Relaxed structures: P6/mmm NbAu2(11-20) on F-43m BeTe(110)

2 cells of NbAu2(11-20) on 2 of BeTe(110), with [0001] along [001]; the film is strained by +3.2% and −0.9% in the plane and −0.4% along its normal. The learned potential PET-MAD placed the film on the substrate, for up to three pairs of terminations. DFT then relaxed up to 6 Å on each side of the interface, with the rest of the substrate held and the rest of the film rigid, and the same atoms of each slab alone.

The interface (20 Au, 20 Be, 10 Nb and 20 Te atoms), relaxed in r2SCAN+rVV10:
70
Lattice="0 5.6448 0 -7.983 0 0 0 0 43.2" pbc="T T F"
Te -7.978 1.301 6.73
Te -3.986 1.301 6.73
Be -5.982 2.413 7.371
Be -1.99 2.413 7.371
Be -7.981 0.013 8.812
Be -3.989 0.013 8.812
Te -5.985 4.237 8.894
Te -1.993 4.237 8.894
Te -7.981 1.399 10.859
Te -3.989 1.399 10.859
Be -5.985 2.812 10.885
Be -1.994 2.812 10.885
Be -3.991 0 12.855
Be 0 0 12.855
Te -5.987 4.234 12.855
Te -1.996 4.234 12.855
Te -3.991 1.411 14.851
Te 0 1.411 14.851
Be -5.987 2.822 14.851
Be -1.996 2.822 14.851
Be -3.991 0 16.847
Be 0 0 16.847
Te -5.987 4.234 16.847
Te -1.996 4.234 16.847
Te -3.991 1.411 18.842
Te 0 1.411 18.842
Be -5.987 2.822 18.842
Be -1.996 2.822 18.842
Te -2.001 4.228 20.835
Te -5.993 4.254 20.808
Be -3.992 0.006 20.851
Be -0.01 0.006 20.851
Be -5.997 2.781 22.704
Be -2.006 2.743 22.785
Te -7.97 1.404 22.859
Te -4.025 1.403 22.861
Te -2.009 4.331 24.603
Te -6.003 4.164 24.753
Be -7.96 0.098 24.977
Be -4.046 0.096 24.978
Au -3.458 1.167 26.96
Au -0.58 1.166 26.959
Au -3.404 3.97 27.015
Au -0.632 3.968 27.013
Nb -6.01 2.56 27.263
Nb -6.01 5.531 27.254
Au -7.353 1.201 29.413
Au -4.672 1.201 29.413
Nb -2.021 2.508 29.366
Au -7.373 4.023 29.374
Au -4.653 4.023 29.374
Nb -2.021 5.55 29.387
Au -3.354 1.213 31.695
Au -0.688 1.214 31.696
Nb -6.012 2.621 31.696
Au -3.354 4.035 31.695
Au -0.688 4.036 31.696
Nb -6.012 5.444 31.696
Au -7.36 1.201 33.987
Au -4.664 1.208 33.986
Au -7.36 4.024 33.987
Au -4.664 4.03 33.986
Nb -2.021 2.617 34.091
Nb -2.021 5.439 34.091
Nb -6.009 2.616 36.092
Nb -6.009 5.438 36.092
Au -3.443 1.211 36.437
Au -0.586 1.207 36.444
Au -3.443 4.034 36.437
Au -0.586 4.03 36.444

The strained slab of P6/mmm NbAu2(11-20) alone (20 Au and 10 Nb atoms), relaxed in r2SCAN+rVV10:
30
Lattice="0 5.6448 0 -7.983 0 0 0 0 23.04" pbc="T T F"
Au -3.436 1.203 6.79
Au -0.636 1.203 6.789
Au -3.436 4.025 6.79
Au -0.636 4.026 6.789
Nb -6.028 2.614 7.17
Nb -6.028 5.437 7.17
Au -7.382 1.203 9.23
Au -4.674 1.203 9.23
Nb -2.036 2.616 9.157
Au -7.382 4.025 9.23
Au -4.674 4.025 9.23
Nb -2.036 5.438 9.157
Au -3.369 1.206 11.52
Au -0.703 1.207 11.52
Nb -6.027 2.615 11.52
Au -3.369 4.029 11.52
Au -0.703 4.029 11.52
Nb -6.027 5.437 11.52
Au -7.375 1.195 13.811
Au -4.68 1.201 13.81
Au -7.375 4.017 13.811
Au -4.68 4.024 13.81
Nb -2.037 2.61 13.915
Nb -2.037 5.433 13.915
Nb -6.024 2.609 15.916
Nb -6.024 5.432 15.916
Au -3.458 1.205 16.261
Au -0.601 1.201 16.269
Au -3.458 4.027 16.261
Au -0.601 4.023 16.269
